Relaxed point defects in V8C7 (P4332)

Each is one defect in a periodic cell, named by the atoms that it adds and removes. Nearby atoms may have rearranged, and its site needn't be the most stable one. Unless it was free, the lattice is the bulk crystal's, which may come from another functional.

Si in place of one V atom (C28SiV31), relaxed in r2SCAN:
60
Lattice="8.2999 0 0 0 8.2999 0 8.2999 8.2999 8.2999" pbc="T T T"
V 1.089 7.27 0.873
C 5.196 1.048 1.031
C 1.036 1.054 0.991
V 1.199 3.111 1.012
C 3.113 3.078 1.002
V 5.027 3.062 1.016
C 5.227 5.152 1.04
C 9.336 5.193 1.043
C 3.108 7.275 1.038
V 5.164 7.294 1.012
V 3.089 5.22 1.069
V 7.317 5.351 1.063
C 7.303 7.261 1.074
V 7.292 9.173 1.107
V 3.09 9.287 1.204
V 5.216 5.136 2.95
V 3.146 3.143 3.142
C 5.198 3.121 3.114
C 9.306 3.114 3.076
V 9.317 5.023 3.062
C 7.266 5.189 3.113
C 11.418 5.198 3.122
V 3.281 7.213 3.139
C 7.276 9.338 3.105
C 11.379 9.303 3.115
V 5.226 9.368 3.086
V 9.293 9.5 3.086
C 5.192 7.227 3.152
V 7.105 7.236 3.167
V 7.211 11.439 3.273
V 11.357 9.317 5.026
V 11.252 5.216 5.135
V 7.304 9.311 5.135
V 7.43 5.242 5.165
C 9.342 5.232 5.159
C 7.267 7.258 5.182
C 11.413 7.268 5.191
V 13.467 7.434 5.242
C 9.345 9.349 5.236
C 13.459 9.342 5.227
V 13.44 11.248 5.214
V 9.363 11.408 5.181
C 11.421 11.415 5.196
C 7.232 11.45 5.183
V 9.362 7.305 5.362
V 7.238 11.476 7.093
V 11.438 11.575 7.209
C 11.451 13.487 7.226
V 11.479 15.395 7.24
V 15.513 15.517 7.235
C 13.484 7.264 7.257
C 9.37 7.357 7.266
C 7.302 9.366 7.294
Si 9.179 9.411 7.31
V 13.666 9.371 7.321
C 9.336 11.345 7.269
C 13.494 11.412 7.264
V 9.32 13.45 7.296
C 15.561 13.477 7.265
V 13.546 13.46 7.43

Si in place of one C atom (C27SiV32), relaxed in r2SCAN:
60
Lattice="8.2999 0 0 0 8.2999 0 8.2999 8.2999 8.2999" pbc="T T T"
V 1.098 7.129 0.841
Si 1.041 1.039 1.039
C 5.191 1.041 1.038
C 3.145 3.093 1.013
V 5.049 3.081 1.017
V 1.24 3.249 0.982
C 5.232 5.149 1.039
C 1.041 5.189 1.04
V 5.158 7.249 1.003
C 3.12 7.261 1.039
V 3.133 5.223 1.075
V 7.299 5.333 1.061
C 7.288 7.236 1.065
V 7.131 9.142 1.096
V 3.251 9.283 1.237
V 5.221 5.138 2.954
C 5.205 3.128 3.127
C 9.316 3.144 3.092
V 9.32 5.047 3.081
C 3.13 5.203 3.127
C 7.266 5.19 3.115
V 3.283 7.21 3.149
C 7.263 9.34 3.117
C 11.395 9.314 3.143
V 5.224 9.376 3.13
V 3.158 3.156 3.156
C 5.192 7.22 3.158
V 7.1 7.23 3.168
V 9.285 9.538 3.249
V 7.212 11.449 3.28
V 11.383 9.318 5.046
C 9.342 5.23 5.149
V 11.257 5.219 5.137
V 7.426 5.242 5.16
C 7.253 7.252 5.176
C 11.418 7.264 5.189
V 13.462 7.424 5.241
V 7.251 9.304 5.155
C 9.343 9.339 5.188
C 13.451 9.34 5.229
V 13.439 11.255 5.218
V 9.378 11.431 5.222
C 11.43 11.428 5.202
C 7.222 11.459 5.189
V 9.364 7.298 5.332
V 9.143 9.396 7.129
V 7.232 11.469 7.097
V 7.225 7.224 7.223
C 9.368 7.286 7.235
V 11.451 11.581 7.209
V 9.305 13.456 7.248
C 11.461 13.49 7.22
V 11.471 15.398 7.229
C 13.478 7.252 7.251
V 13.635 9.361 7.297
C 15.537 9.366 7.285
C 9.342 11.418 7.26
C 13.492 11.416 7.263
C 7.254 13.476 7.251
V 13.544 13.46 7.424
